Relaxed point defects in Ge5SeS4 (C2/m)

Each is one defect in a periodic cell, named by the atoms that it adds and removes. Nearby atoms may have rearranged, and its site needn't be the most stable one. Unless it was free, the lattice is the bulk crystal's, which may come from another functional.

One S vacancy (Ge25S19Se5, charge +2), loosely relaxed in r2SCAN:
49
Lattice="-4.642 0 8.2381 -6.3776 9.6286 0.0053 -6.3776 -9.6286 0.0053" pbc="T T T"
Ge -0.12 0.063 0.033
Ge -6.394 5.913 0.027
Ge -6.438 -1.855 0.064
Ge -6.467 1.964 0.059
S -7.949 -0.08 0.845
S -1.652 1.813 0.781
S -8.03 7.592 0.789
S -8.272 -3.679 0.866
S -8.157 3.626 0.871
Ge -3.572 -3.729 1.635
Ge -3.577 3.939 1.573
Ge -9.843 -2.065 1.653
Ge -3.573 0.119 1.69
Ge -9.897 2.092 1.655
S -5.123 -1.997 2.389
S -5.122 1.858 2.397
S -11.472 3.792 2.366
S -5.109 5.661 2.352
Ge -6.92 -7.69 3.191
Ge -6.987 0.057 3.182
Ge -6.899 -3.755 3.306
Ge -6.944 3.888 3.286
Ge -7.022 7.72 3.291
Se -8.551 -5.934 4.002
Se -8.547 5.8 4.011
Se -8.606 -2.015 4.09
Se -8.605 1.882 4.082
Se -8.668 9.547 4.12
Ge -10.524 -7.595 5.008
Ge -10.549 -3.768 5.079
Ge -4.16 -1.88 5.098
Ge -10.51 0.083 5.122
Ge -10.598 3.884 5.088
S -5.738 3.772 5.743
S -12.156 5.685 5.734
S -12.166 -2.002 5.815
S -12.126 1.836 5.832
S -5.676 -0.122 6.01
Ge -7.613 -5.679 6.602
Ge -7.575 -1.836 6.649
Ge -13.91 0.058 6.614
Ge -7.602 2.077 6.624
Ge -13.959 -3.764 6.673
S -9.291 -0.073 7.233
S -9.308 -7.667 7.329
S -9.254 -3.964 7.331
S -9.23 3.775 7.326
S -9.248 7.553 7.346
Ge -10.894 -5.881 8.176

One S vacancy (Ge25S19Se5, charge -2), loosely relaxed in r2SCAN:
49
Lattice="-4.642 0 8.2381 -6.3776 9.6286 0.0053 -6.3776 -9.6286 0.0053" pbc="T T T"
Ge -6.548 -1.866 0.013
Ge -6.345 1.714 0.089
Ge -6.307 5.649 0.066
Ge -6.516 9.562 0.18
S -1.859 -1.824 0.725
S -1.678 1.832 0.675
S -8.247 -3.742 0.796
S -7.977 -0.055 0.787
S -8.144 3.979 0.838
Ge -3.485 -0.182 1.583
Ge -3.567 3.893 1.629
Ge -10.032 -2.069 1.698
Ge -9.824 5.557 1.676
Ge -10.079 1.84 1.802
S -11.483 3.75 2.322
S -5.117 5.728 2.309
Ge -11.614 -0.081 2.421
S -5.294 2.034 2.405
S -5.215 -1.822 2.542
Ge -6.854 -0.147 3.313
Ge -6.923 3.699 3.252
Ge -6.964 -3.829 3.398
Ge -13.291 1.691 3.546
Se -8.689 -1.997 3.964
Se -8.73 -5.757 4.098
Se -8.747 2.003 4.07
Se -8.817 5.804 4.115
Se -15.081 -0.039 4.195
Ge -10.373 3.837 4.947
Ge -10.748 -0.019 4.95
Ge -10.455 7.591 5.018
Ge -10.435 -4.057 5.106
Ge -4.099 1.773 5.062
S -5.9 0.081 5.729
S -12.235 1.786 5.715
S -5.927 -3.744 5.755
S -5.818 3.87 5.777
S -12.215 -1.823 5.902
Ge -7.677 -5.826 6.712
Ge -7.475 -2.065 6.679
Ge -13.895 -0.222 6.671
Ge -7.441 1.8 6.659
Ge -7.635 5.788 6.732
S -9.403 -7.579 7.345
S -9.223 -3.957 7.294
S -9.329 3.976 7.371
S -9.248 7.629 7.395
S -9.348 0.092 7.523
Ge -11.052 -5.975 8.2

One S vacancy (Ge25S19Se5, charge +1, atomic moments summing to 0.5 μB), loosely relaxed in r2SCAN:
49
Lattice="-4.642 0 8.2381 -6.3776 9.6286 0.0053 -6.3776 -9.6286 0.0053" pbc="T T T"
Ge -6.313 5.903 0.044
Ge -6.411 2.005 0.062
Ge -0.154 0.033 0.188
S -8.011 -0.159 0.823
S -8.299 -3.752 0.891
S -1.758 1.73 0.866
S -8.121 3.605 0.937
S -7.945 7.628 0.885
Ge -9.782 -1.936 1.505
Ge -3.599 4.006 1.566
Ge -3.581 -3.756 1.746
Ge -3.55 0.144 1.664
Ge -9.878 2.101 1.685
S -5.154 1.776 2.421
S -5.214 5.613 2.369
S -11.393 3.831 2.452
S -5.165 -2.076 2.595
Ge -13.081 -1.384 2.872
Ge -7.008 -7.775 3.199
Ge -6.93 0.071 3.218
Ge -6.986 3.925 3.218
Ge -6.914 -3.759 3.357
Se -8.625 9.512 4.042
Se -8.618 -5.944 4.097
Se -8.642 1.833 4.147
Se -8.621 5.745 4.077
Se -8.642 -2.034 4.165
Ge -10.46 4.014 4.85
Ge -10.491 -7.614 5.035
Ge -4.262 -1.895 4.963
Ge -10.539 -3.771 5.055
Ge -10.525 0.118 5.068
S -12.139 5.698 5.676
S -12.085 -5.922 5.836
S -12.153 -2.063 5.915
S -5.785 -0.169 5.896
S -12.191 1.753 5.871
Ge -7.616 -5.7 6.541
Ge -7.57 -1.754 6.541
Ge -13.867 0.17 6.596
Ge -7.589 2.05 6.633
Ge -13.966 -3.744 6.696
S -9.346 -0.09 7.194
S -9.296 -4.058 7.319
S -9.277 -7.692 7.358
S -9.235 3.711 7.456
S -9.243 7.503 7.471
Ge -10.854 -5.811 8.054
Ge -11.118 -1.853 8.172

One S vacancy (Ge25S19Se5, charge -1, atomic moments summing to 0.6 μB), relaxed in r2SCAN:
49
Lattice="-4.642 0 8.2381 -6.3776 9.6286 0.0053 -6.3776 -9.6286 0.0053" pbc="T T T"
Ge -6.576 -1.88 0.029
Ge -6.31 1.728 0.096
Ge -6.343 5.638 0.074
Ge -6.489 9.432 0.173
S -1.847 -1.863 0.729
S -1.722 1.875 0.664
S -8.306 -3.645 0.783
S -7.929 -0.023 0.817
S -8.148 3.99 0.816
Ge -10.066 -2.146 1.637
Ge -3.443 -0.17 1.602
Ge -3.618 3.844 1.62
Ge -9.835 5.532 1.657
Ge -10.022 1.836 1.8
S -11.476 3.71 2.312
S -5.171 5.732 2.301
Ge -11.58 -0.079 2.435
S -5.287 2.065 2.381
S -5.155 -1.776 2.596
Ge -6.827 -0.161 3.338
Ge -6.924 3.726 3.274
Ge -6.964 -3.848 3.415
Ge -13.295 1.655 3.544
Se -8.628 -2.004 3.963
Se -8.714 -5.773 4.062
Se -8.726 2.013 4.074
Se -8.816 5.808 4.076
Se -15.096 -0.004 4.243
Ge -10.366 3.846 4.928
Ge -10.757 -0.052 4.958
Ge -10.495 7.572 4.955
Ge -10.437 -4.036 5.088
Ge -4.105 1.771 5.08
S -12.201 1.763 5.648
S -5.921 -3.741 5.728
S -12.236 -5.671 5.779
S -5.86 0.089 5.797
S -12.228 -1.804 5.96
Ge -7.699 -5.799 6.705
Ge -7.484 -2.079 6.661
Ge -13.916 -0.191 6.711
Ge -7.482 1.784 6.702
Ge -7.61 5.701 6.662
S -9.425 -7.57 7.344
S -9.209 -3.956 7.252
S -9.316 3.969 7.355
S -15.694 -1.895 7.486
S -9.297 0.121 7.515
Ge -11.066 -6.011 8.234

One S vacancy (Ge25S19Se5, charge -3, atomic moments summing to 0.7 μB), relaxed in r2SCAN:
49
Lattice="-4.642 0 8.2381 -6.3776 9.6286 0.0053 -6.3776 -9.6286 0.0053" pbc="T T T"
Ge -6.574 -1.923 0.007
Ge -6.354 1.697 0.073
Ge -6.318 5.654 0.056
Ge -0.145 -0.037 0.198
S -1.858 -1.803 0.737
S -1.692 1.855 0.707
S -8.127 -3.833 0.761
S -7.986 -0.067 0.788
S -8.16 3.984 0.837
Ge -3.49 -0.176 1.571
Ge -3.602 3.917 1.648
Ge -10.071 -2.007 1.737
Ge -9.824 5.556 1.671
Ge -10.068 1.836 1.763
S -11.486 3.788 2.336
S -5.139 5.735 2.332
Ge -11.625 -0.065 2.437
S -5.292 2.05 2.415
S -5.236 -1.821 2.53
Ge -6.99 -3.824 3.325
Ge -6.85 -0.156 3.311
Ge -6.914 3.708 3.277
Ge -13.234 1.631 3.493
Se -8.678 -1.977 4.002
Se -8.747 -5.733 4.097
Se -8.75 2.001 4.077
Se -8.802 5.802 4.135
Se -8.706 9.576 4.18
Ge -10.38 3.838 4.933
Ge -10.764 -0.032 4.951
Ge -4.072 1.772 5.049
Ge -10.429 -4.05 5.077
Ge -10.441 7.586 5.056
S -5.899 0.086 5.743
S -12.21 1.768 5.727
S -5.914 -3.723 5.767
S -5.821 3.865 5.765
S -12.239 -1.842 5.898
Ge -7.689 -5.815 6.708
Ge -7.477 -2.067 6.668
Ge -13.9 -0.222 6.655
Ge -7.438 1.791 6.668
Ge -7.616 5.751 6.729
S -9.37 -7.592 7.33
S -9.221 -3.961 7.308
S -9.349 3.981 7.383
S -9.261 7.622 7.396
S -9.336 0.103 7.511
Ge -11.062 -5.949 8.218

One Se vacancy (Ge25S20Se4, charge +2), loosely relaxed in r2SCAN:
49
Lattice="-4.642 0 8.2381 -6.3776 9.6286 0.0053 -6.3776 -9.6286 0.0053" pbc="T T T"
Ge -6.329 -2.083 0.022
Ge -6.498 2.015 0.015
Ge -6.326 5.709 0.079
Ge -6.441 9.544 0.172
S -8.286 0.15 0.513
S -1.7 -1.883 0.738
S -8.119 -7.645 0.813
S -8.229 -3.783 0.815
S -7.953 3.786 0.818
Ge -9.801 1.805 1.501
Ge -9.849 -2.038 1.64
Ge -3.577 -0.062 1.603
Ge -3.41 3.683 1.622
Ge -3.455 -3.688 1.679
S -5.154 -2.038 2.295
S -11.706 -3.582 2.437
S -11.577 0.131 2.4
S -5.158 1.918 2.4
S -5.378 -5.826 2.552
Ge -6.9 3.668 3.217
Ge -6.831 -3.954 3.317
Ge -13.26 -1.94 3.297
Ge -13.194 2.014 3.301
Ge -6.972 0.026 3.499
Se -8.63 1.941 4.047
Se -8.66 5.808 4.018
Se -8.802 -1.874 4.132
Se -8.726 -5.693 4.15
Ge -10.57 -0.116 4.86
Ge -4.124 1.881 4.985
Ge -10.362 7.57 4.982
Ge -10.437 -3.909 5.074
Ge -10.506 3.91 5.057
S -11.968 5.911 5.597
S -12.224 -1.76 5.684
S -5.939 0.058 5.741
S -5.619 3.586 5.701
S -12.239 2.152 5.803
Ge -13.887 -0.086 6.551
Ge -7.441 1.84 6.61
Ge -7.621 -1.847 6.735
Ge -13.904 3.705 6.66
Ge -7.674 5.789 6.82
S -9.239 7.664 7.342
S -9.278 -7.523 7.425
S -9.434 -3.745 7.351
S -9.283 4 7.425
S -9.109 -0.074 7.596
Ge -10.995 -5.89 8.186

One Se vacancy (Ge25S20Se4, charge -2), relaxed in r2SCAN:
49
Lattice="-4.642 0 8.2381 -6.3776 9.6286 0.0053 -6.3776 -9.6286 0.0053" pbc="T T T"
Ge -6.341 -5.95 0.012
Ge -6.487 -9.493 0.071
Ge -6.488 1.983 0.135
S -8.001 -7.728 0.7
S -8.249 -3.736 0.846
S -7.938 -0.066 0.847
S -8.086 3.701 0.79
S -1.797 -1.73 0.86
Ge -3.57 -3.943 1.609
Ge -9.844 -2.052 1.556
Ge -3.585 3.999 1.637
Ge -9.965 2.003 1.674
Ge -3.28 -0.342 2.068
S -11.443 3.847 2.332
S -5.098 -2.091 2.394
S -11.732 0.111 2.449
S -5.339 2.073 2.386
S -5.139 5.708 2.373
Ge -6.979 0.056 3.216
Ge -6.833 3.732 3.222
Ge -13.579 -1.52 3.345
Ge -6.931 -3.826 3.424
Ge -13.374 1.373 3.621
Se -8.67 1.836 4.024
Se -8.748 -5.718 4.106
Se -8.578 -1.989 4.099
Se -8.784 5.833 4.146
Ge -3.726 -1.665 4.411
Ge -10.346 -3.993 5.01
Ge -10.524 4.033 5.048
Ge -10.405 0.015 5.075
Ge -4.157 1.887 5.137
S -5.672 3.66 5.635
S -12.086 1.775 5.721
S -12.19 5.645 5.695
S -12.271 -1.824 5.903
S -5.908 0.142 5.862
Ge -13.798 0.017 6.029
Ge -7.528 -5.642 6.624
Ge -7.609 -1.803 6.7
Ge -7.401 1.811 6.675
Ge -14.034 -3.706 6.752
S -9.117 -3.916 7.333
S -9.296 -0.096 7.282
S -9.452 -7.59 7.378
S -9.412 3.994 7.396
S -9.223 7.533 7.469
Ge -11.169 -1.783 8.202
Ge -10.852 5.772 8.236

One Se vacancy (Ge25S20Se4, charge -1, atomic moments summing to 0.6 μB), loosely relaxed in r2SCAN:
49
Lattice="-4.642 0 8.2381 -6.3776 9.6286 0.0053 -6.3776 -9.6286 0.0053" pbc="T T T"
Ge -6.341 -5.95 0.009
Ge -6.469 -9.494 0.061
Ge -6.496 1.985 0.132
S -7.997 -7.739 0.723
S -8.265 -3.738 0.833
S -7.936 -0.051 0.847
S -8.095 3.707 0.809
S -1.79 -1.722 0.925
Ge -9.844 -2.055 1.534
Ge -3.577 -3.924 1.615
Ge -3.577 4.002 1.614
Ge -9.934 2.042 1.672
Ge -3.235 -0.284 2.082
S -5.098 -2.064 2.44
S -5.338 2.061 2.394
S -11.449 3.866 2.359
S -5.137 5.713 2.354
S -11.733 0.098 2.474
Ge -13.442 -1.653 3.238
Ge -6.972 0.08 3.217
Ge -6.83 3.732 3.22
Ge -6.942 -3.823 3.419
Ge -13.405 1.359 3.573
Se -8.666 1.865 4.036
Se -8.748 -5.736 4.102
Se -8.585 -1.996 4.126
Se -8.804 5.85 4.129
Ge -3.74 -1.669 4.463
Ge -10.33 -3.992 5.012
Ge -10.542 4.012 5.024
Ge -10.407 0.01 5.066
Ge -4.172 1.903 5.143
S -12.127 1.764 5.732
S -5.682 3.66 5.668
S -12.211 5.635 5.679
S -12.259 -1.799 5.895
S -5.901 0.111 5.888
Ge -13.822 -0.01 6.051
Ge -7.552 -5.647 6.609
Ge -14.029 -3.716 6.743
Ge -7.641 -1.819 6.664
Ge -7.39 1.813 6.674
S -9.153 -3.911 7.316
S -9.309 -0.102 7.295
S -9.445 -7.614 7.393
S -9.402 4.02 7.392
S -9.22 7.55 7.448
Ge -11.149 -1.772 8.204
Ge -10.848 5.777 8.216

One Se vacancy (Ge25S20Se4, charge -3, atomic moments summing to 0.6 μB), loosely relaxed in r2SCAN:
49
Lattice="-4.642 0 8.2381 -6.3776 9.6286 0.0053 -6.3776 -9.6286 0.0053" pbc="T T T"
Ge -6.21 5.689 0.01
Ge -0.054 0.025 0.058
Ge -6.445 1.958 0.086
S -8.012 -7.751 0.717
S -8.198 -3.79 0.741
S -7.97 3.796 0.694
S -1.829 -1.815 0.764
S -7.896 -0.027 0.807
Ge -9.813 -2.127 1.543
Ge -3.575 3.97 1.629
Ge -3.547 -3.896 1.693
Ge -9.997 1.888 1.694
Ge -3.347 -0.298 1.785
S -11.454 3.787 2.326
S -5.121 5.74 2.293
S -5.091 -2.093 2.448
S -11.612 0.129 2.392
S -5.258 2.082 2.414
Ge -6.924 -0.003 3.192
Ge -6.815 3.727 3.283
Ge -6.894 -3.874 3.384
Ge -13.208 1.602 3.421
Se -8.597 -1.974 3.993
Se -8.631 1.832 3.999
Se -8.768 -5.751 4.084
Se -8.722 5.786 4.092
Ge -8.687 9.584 4.14
Ge -10.324 -7.918 5.012
Ge -10.457 3.947 4.962
Ge -10.209 7.667 4.958
Ge -10.361 -4.003 5.059
Ge -10.469 -0.04 5.084
S -12.2 5.618 5.634
S -12.103 1.75 5.729
S -5.822 3.882 5.74
S -5.798 0.139 5.778
S -12.177 -1.874 5.896
Ge -13.847 -0.213 6.445
Ge -13.874 -3.879 6.622
Ge -7.317 1.812 6.641
Ge -13.842 3.92 6.606
Ge -7.555 -1.876 6.734
S -9.428 -7.671 7.314
S -9.106 -3.92 7.276
S -9.219 -0.116 7.252
S -9.311 3.989 7.35
S -9.237 7.666 7.357
Ge -10.99 -6.017 8.187
Ge -11.09 -1.834 8.198

One Ge vacancy (Ge24S20Se5, charge -2), relaxed in r2SCAN:
49
Lattice="-4.642 0 8.2381 -6.3776 9.6286 0.0053 -6.3776 -9.6286 0.0053" pbc="T T T"
Ge -6.403 -5.589 0.018
Ge -6.401 5.894 0.026
Ge -12.747 0.078 0.11
S -8.029 3.72 0.847
S -8.015 -7.808 0.886
S -7.992 -3.926 0.859
S -8.099 -0.064 0.871
S -8.003 7.588 0.864
Ge -3.635 -3.755 1.6
Ge -9.936 -1.764 1.601
Ge -3.532 0.125 1.586
Ge -9.904 1.986 1.644
Ge -3.6 3.954 1.62
S -11.548 -0.113 2.321
S -11.487 -3.941 2.424
S -5.142 -2.049 2.444
S -5.092 1.842 2.455
S -11.519 3.774 2.473
Ge -6.98 -7.617 3.219
Ge -13.321 -1.869 3.227
Ge -7.01 0.079 3.248
Ge -7.008 -3.733 3.255
Ge -7.023 3.813 3.287
Se -8.635 -5.868 4.115
Se -8.694 -1.938 4.116
Se -8.633 1.837 4.137
Se -8.642 5.702 4.109
Se -14.995 -0.094 4.15
Ge -4.194 1.999 4.945
Ge -10.588 -3.74 5.018
Ge -4.179 -1.808 4.977
Ge -10.567 3.941 4.978
S -5.767 -0.117 5.709
S -12.117 -5.89 5.81
S -12.156 -2.103 5.833
S -12.105 5.632 5.805
S -12.242 1.968 5.898
Ge -13.937 -3.688 6.592
Ge -7.627 -1.756 6.615
Ge -7.637 2.029 6.621
Ge -13.79 3.768 6.576
Ge -13.936 0.192 6.66
S -9.347 -3.831 7.447
S -15.578 1.829 7.438
S -9.25 3.68 7.425
S -9.234 7.614 7.379
S -9.141 -0.105 7.465
Ge -11.003 -1.928 8.192
Ge -11.146 2.011 8.201

One interstitial S atom (Ge25S21Se5, charge -2), relaxed in r2SCAN:
51
Lattice="-4.642 0 8.2381 -6.3776 9.6286 0.0053 -6.3776 -9.6286 0.0053" pbc="T T T"
Ge -6.433 -5.678 0.048
Ge -0.155 0.044 0.092
S -8.612 3.434 0.632
S -8.653 -3.622 0.846
S -1.889 1.74 0.783
S -7.785 7.179 0.754
S -7.705 -0.238 0.988
S -5.904 4.413 0.985
Ge -3.537 3.846 1.309
Ge -3.435 0.016 1.392
Ge -10.057 1.843 1.503
Ge -9.573 5.457 1.525
Ge -9.673 -1.624 1.656
S -5.009 1.573 2.206
S -11.439 3.512 2.499
S -12.029 0.056 2.696
S -5.164 -2.176 2.776
S -11.577 -3.221 3.092
Ge -6.636 -0.2 3.189
Ge -7.081 7.797 3.291
Ge -6.876 -3.839 3.394
Ge -13.249 1.969 3.368
Ge -6.356 4.294 3.381
Se -8.648 1.743 3.957
Se -8.476 5.421 3.972
Se -9.354 -5.627 4.127
Se -8.453 -2.046 4.214
Se -9.005 -9.405 4.467
Ge -10.254 3.585 4.759
Ge -10.484 0.12 4.896
Ge -4.372 2.053 4.893
Ge -10.421 7.694 4.99
Ge -10.46 -3.582 5.197
S -11.94 1.849 5.585
S -6.113 -4.226 5.745
S -12.59 -1.641 6.043
S -5.706 -0.601 5.974
S -12.335 -5.204 6.195
Ge -7.112 2.146 6.297
Ge -7.825 -5.95 6.57
Ge -7.408 -2.206 6.619
Ge -13.965 0.235 6.68
Ge -14.064 -3.5 6.762
S -8.906 3.337 7.117
S -9.969 -7.592 7.368
S -9.282 -0.189 7.381
S -9.193 -4.267 7.552
Ge -10.753 6.176 7.611
S -15.464 -1.321 7.77
Ge -10.989 -1.789 8.078
Ge -10.703 2.078 8.195

One interstitial Se atom (Ge25S20Se6, charge -2), loosely relaxed in r2SCAN:
51
Lattice="-4.642 0 8.2381 -6.3776 9.6286 0.0053 -6.3776 -9.6286 0.0053" pbc="T T T"
Ge -0.184 0.175 0.043
Ge -6.299 -5.885 0.103
Ge -6.319 6.114 0.092
Ge -6.357 -1.784 0.189
S -8.228 -0.414 0.669
S -8.322 -7.344 0.786
S -8.242 3.849 0.898
S -8.153 7.523 0.907
Ge -9.646 -2.284 1.326
Ge -9.722 -5.544 1.541
S -7.856 -3.927 1.573
Ge -9.915 2.044 1.624
Ge -3.593 0.182 1.654
Ge -9.67 5.677 1.71
S -5.26 1.788 2.288
S -11.595 3.641 2.3
S -5.286 -1.799 2.364
S -11.819 0.034 2.36
S -11.687 -3.802 2.893
Ge -6.805 -0.021 3.243
Ge -13.232 1.825 3.245
Ge -6.995 7.671 3.309
Ge -6.967 4.008 3.399
Ge -6.895 -3.733 3.64
Se -2.467 0.021 4.041
Se -8.85 1.908 3.997
Se -8.821 -5.804 4.161
Se -8.68 -1.995 4.218
Se -8.709 5.681 4.184
Ge -10.309 -3.88 4.853
Ge -10.655 0.009 4.901
Ge -4.273 1.979 5.015
Ge -10.408 3.692 4.998
Ge -4.162 -1.703 5.088
S -5.849 -0.038 5.514
S -12.47 -1.616 5.607
S -12.261 1.763 5.563
S -6.13 3.533 5.68
S -12.09 5.79 6.237
Ge -13.87 0.028 6.547
Ge -7.674 1.929 6.67
Ge -7.469 -2.093 6.763
Ge -13.807 4.05 6.818
Ge -12.022 -3.757 6.9
S -9.577 3.31 7.257
S -9.688 -7.662 7.359
S -8.993 -3.916 7.443
S -9.592 -0.146 7.382
S -9.791 8.19 7.423
Se -14.388 -3.781 7.484
Ge -11.021 1.713 8.193

One interstitial Se atom (Ge25S20Se6, charge -1, atomic moments summing to 0.7 μB), relaxed in r2SCAN:
51
Lattice="-4.642 0 8.2381 -6.3776 9.6286 0.0053 -6.3776 -9.6286 0.0053" pbc="T T T"
Ge -0.198 0.19 0.037
Ge -6.276 -5.855 0.092
Ge -6.392 6.136 0.09
Ge -6.364 -1.729 0.208
S -8.198 -0.364 0.662
S -1.958 2.149 0.874
S -8.231 3.83 0.896
S -8.21 7.538 0.882
Ge -9.675 -2.279 1.317
S -7.974 -3.996 1.545
Ge -9.897 2.052 1.633
Ge -9.776 -5.684 1.746
Ge -3.54 0.208 1.674
Ge -9.688 5.681 1.704
S -11.856 0.05 2.323
S -5.272 1.758 2.344
S -11.59 3.651 2.313
S -5.351 -1.918 2.354
S -11.611 -3.846 2.842
Ge -13.205 1.847 3.237
Ge -7.015 7.733 3.245
Ge -6.846 -0.015 3.253
Ge -6.952 3.975 3.43
Ge -6.871 -3.727 3.556
Se -2.468 -0.021 4.039
Se -8.793 1.926 3.998
Se -8.884 -5.87 4.213
Se -8.701 -2.026 4.205
Se -8.688 5.69 4.167
Ge -10.317 -3.895 4.82
Ge -10.594 0.03 4.95
Ge -4.324 1.952 5.043
Ge -10.345 3.737 5.018
Ge -4.202 -1.731 5.059
S -12.4 -1.569 5.536
S -5.907 -0.089 5.525
S -12.227 1.755 5.608
S -6.101 3.529 5.715
S -12.111 5.755 6.211
Ge -13.83 0.037 6.538
Ge -7.526 -2.089 6.712
Ge -7.656 1.956 6.68
Ge -13.784 4.022 6.838
Ge -11.961 -3.586 6.874
S -9.498 3.392 7.292
S -9.692 -7.687 7.392
Se -14.312 -3.557 7.367
S -9.578 -0.171 7.37
S -9.845 8.133 7.387
S -9.007 -3.963 7.452
Ge -10.998 1.784 8.179

One interstitial Ge atom (Ge26S20Se5, charge +4), loosely relaxed in r2SCAN:
51
Lattice="-4.642 0 8.2381 -6.3776 9.6286 0.0053 -6.3776 -9.6286 0.0053" pbc="T T T"
Ge -12.696 -0.058 0.034
Ge -6.41 -2.116 0.097
Ge -6.299 5.714 0.087
S -2.281 1.895 0.655
S -1.647 -1.663 0.821
S -8.259 0.115 0.793
S -8.113 4.032 0.923
S -8.183 -3.871 0.959
Ge -3.794 3.623 1.547
Ge -3.418 -0.127 1.589
Ge -9.82 1.823 1.589
Ge -7.08 -6.14 1.733
Ge -9.81 -2.162 1.74
Ge -9.646 5.774 1.696
S -5.445 1.938 2.348
S -11.608 0.104 2.433
S -11.62 -3.725 2.509
S -5.406 -1.822 2.472
S -11.351 4.324 2.722
Ge -6.975 3.697 3.147
Ge -6.919 -0.114 3.302
Ge -13.155 -2.001 3.369
Ge -6.676 -3.667 3.523
Ge -13.122 1.594 3.457
Se -8.72 -9.491 4.025
Se -8.86 2.013 3.994
Se -8.772 -5.712 4.123
Se -8.805 -1.899 4.195
Se -8.625 5.964 4.231
Ge -10.388 -7.71 4.87
Ge -10.424 -3.928 4.934
Ge -10.407 3.814 4.98
Ge -10.49 -0.161 5.08
Ge -10.345 7.678 5.095
S -12.234 2.09 5.628
S -5.749 -3.614 5.849
S -12.295 -1.805 5.837
S -6.003 0.049 5.781
S -12.283 -5.748 5.966
Ge -7.593 1.735 6.529
Ge -13.847 3.786 6.479
Ge -7.322 -1.924 6.655
Ge -13.878 -0.148 6.679
Ge -13.846 -4.001 6.798
S -9.269 -7.516 7.157
S -15.704 -1.726 7.441
S -9.555 0.006 7.38
S -9.46 -3.843 7.465
S -9.35 4.056 7.508
Ge -10.717 -5.802 7.706
Ge -11.071 1.726 8.234

One interstitial Ge atom (Ge26S20Se5, charge +2), relaxed in r2SCAN:
51
Lattice="-4.642 0 8.2381 -6.3776 9.6286 0.0053 -6.3776 -9.6286 0.0053" pbc="T T T"
Ge -6.401 2.021 0.015
Ge -6.355 -5.725 0.094
Ge -6.405 -1.893 0.099
Ge -4.096 5.7 0.541
S -8.061 7.578 0.74
S -8.135 -0.223 0.808
S -1.859 2.083 0.798
S -7.968 3.853 0.79
S -7.709 -3.891 0.952
Ge -3.553 -3.724 1.57
Ge -3.601 0.045 1.576
Ge -9.775 -1.627 1.749
Ge -9.952 1.997 1.674
Ge -3.384 3.499 1.791
S -5.103 -1.901 2.26
S -11.454 -0.065 2.331
S -5.121 1.855 2.289
S -11.526 3.7 2.388
S -11.704 -3.903 2.86
Ge -6.901 -3.8 3.231
Ge -13.262 -1.997 3.35
Ge -6.985 0.004 3.328
Ge -13.255 1.994 3.338
Ge -6.949 3.951 3.404
Se -8.649 -2.005 4.031
Se -8.605 -5.82 4.069
Se -2.39 0.021 4.096
Se -8.715 1.807 4.069
Se -8.669 5.75 4.166
Ge -10.608 -3.804 5.042
Ge -4.178 -1.759 5.019
Ge -10.519 0.12 4.996
Ge -10.415 -7.783 5.07
Ge -10.576 3.842 5.054
S -12.146 1.865 5.604
S -12.252 -2.034 5.737
S -5.831 -0.035 5.704
S -12.27 -5.703 5.867
S -12.079 5.672 5.946
Ge -13.75 -3.842 6.396
Ge -14.054 0.09 6.601
Ge -7.554 -5.66 6.732
Ge -7.588 -1.788 6.655
Ge -7.62 1.95 6.661
S -9.412 3.514 7.241
S -9.443 8.012 7.218
S -9.268 -7.77 7.311
S -9.187 -0.051 7.33
S -9.121 -3.948 7.477
Ge -17.297 -0.031 8.181
Ge -11.365 5.8 8.205

One interstitial Ge atom (Ge26S20Se5, charge +1, atomic moments summing to 0.6 μB), loosely relaxed in r2SCAN:
51
Lattice="-4.642 0 8.2381 -6.3776 9.6286 0.0053 -6.3776 -9.6286 0.0053" pbc="T T T"
Ge -6.673 5.871 0.03
Ge -6.315 -5.669 0.11
Ge -6.426 -1.887 0.118
Ge -6.474 1.999 0.12
Ge -4.086 5.302 0.247
S -8.182 -0.267 0.823
S -1.901 2.06 0.782
S -7.953 3.855 0.841
S -8.122 7.663 0.808
S -7.682 -3.872 0.994
Ge -3.535 -3.665 1.573
Ge -3.541 0.045 1.574
Ge -9.862 -1.779 1.693
Ge -9.932 1.985 1.671
Ge -3.368 3.486 1.856
S -5.088 -1.888 2.263
S -11.458 -0.083 2.332
S -5.16 1.889 2.29
S -11.527 3.667 2.374
S -11.723 -3.83 2.848
Ge -6.877 -3.778 3.265
Ge -13.261 -1.963 3.331
Ge -7.01 0.006 3.319
Ge -13.219 1.982 3.341
Ge -6.909 3.99 3.386
Se -8.637 -2.003 4.022
Se -8.586 -5.793 4.122
Se -2.425 0.032 4.117
Se -8.708 1.826 4.055
Se -8.681 5.759 4.169
Ge -10.612 -3.776 5.015
Ge -4.167 -1.736 5.035
Ge -10.528 0.116 4.966
Ge -10.606 3.867 5.008
Ge -10.412 -7.762 5.084
S -12.168 1.842 5.575
S -5.834 -0.029 5.699
S -12.232 -1.997 5.761
S -12.249 -5.676 5.851
S -12.07 5.662 6
Ge -13.685 -3.832 6.345
Ge -7.605 -1.751 6.629
Ge -14.065 0.093 6.619
Ge -7.589 1.912 6.644
Ge -7.526 -5.608 6.738
S -9.47 3.411 7.198
S -9.264 -7.759 7.309
S -9.169 -0.047 7.314
S -9.472 7.987 7.263
S -9.112 -3.933 7.502
Ge -17.275 0.02 8.186
